Relaxed crystal structures

CaPbTi2O6 (Amm2), relaxed in r2SCAN:
{"group": "Amm2", "cell": {"a": 3.752, "b": 7.552, "c": 8.99}, "sites": [["Ca", "2a", 0, 0, 0], ["Pb", "2a", 0, 0, 0.477], ["Ti", "4e", 0.5, 0.2453, 0.7131], ["O", "2b", 0.5, 0, 0.1842], ["O", "2b", 0.5, 0, 0.6359], ["O", "4d", 0, 0.2459, 0.6549], ["O", "4e", 0.5, 0.204, 0.9052]]}

CaPbTi2O6 (Pmc21), relaxed in r2SCAN:
{"group": "Pmc2_1", "cell": {"a": 7.745, "b": 5.513, "c": 5.562}, "sites": [["Ca", "2a", 0, 0.7477, 0.055], ["Pb", "2b", 0.5, 0.7519, 0.0403], ["Ti", "4c", 0.2423, 0.753, 0.5329], ["O", "2a", 0, 0.8127, 0.4865], ["O", "2b", 0.5, 0.7155, 0.4934], ["O", "4c", 0.2093, 0.4718, 0.2763], ["O", "4c", 0.2619, 0.0297, 0.7211]]}

NaCaTiTaO6 (Pc), relaxed in r2SCAN:
{"group": "Pc", "cell": {"a": 5.402, "b": 5.497, "c": 9.395, "beta": 125.01}, "sites": [["Na", "2a", 0, 0.2262, 0], ["Ca", "2a", 0.486, 0.2976, 0.4994], ["Ti", "2a", 0.2407, 0.2459, 0.7516], ["Ta", "2a", 0.7408, 0.2416, 0.2488], ["O", "2a", 0.0045, 0.4649, 0.7866], ["O", "2a", 0.0888, 0.0411, 0.2916], ["O", "2a", 0.4287, 0.4638, 0.2143], ["O", "2a", 0.5036, 0.0471, 0.7085], ["O", "2a", 0.569, 0.2682, 0.9986], ["O", "2a", 0.9222, 0.2327, 0.5016]]}
